Relaxed structures from a DFT study of a free-standing (0001) film of 5 cation layers cut from wurtzite (P63mc) GaN; bare

They can include metastable forms, forms that only their symmetry keeps from distorting, and reference structures, such as a clean host or a free molecule. Many lattices were held, and may come from another functional. Learned potentials proposed many of the starting structures, and made any amorphous part.

A film (5 Ga and 5 N atoms), relaxed in r2SCAN+rVV10:
10
Lattice="3.1847 0 0 1.5923 2.758 0 0 0 24.7" pbc="T T F"
N 3.178 1.832 6.996
Ga 1.585 0.913 7.321
N 1.589 0.91 9.417
Ga 3.182 1.83 9.922
N 3.181 1.829 11.968
Ga 1.589 0.909 12.504
N 1.589 0.908 14.543
Ga 3.181 1.827 15.082
N 3.182 1.827 17.144
Ga 1.587 0.909 17.704

A film (5 Ga and 5 N atoms), relaxed in r2SCAN+rVV10:
10
Lattice="3.1847 0 0 1.5923 2.758 0 0 0 24" pbc="T T F"
Ga 1.587 0.909 7.032
N 3.179 1.828 6.98
N 1.588 0.91 9.495
Ga 3.18 1.829 9.483
Ga 1.589 0.91 12.002
N 3.181 1.829 12.002
N 1.591 0.909 14.507
Ga 3.183 1.829 14.519
Ga 1.591 0.908 16.968
N 3.183 1.828 17.02
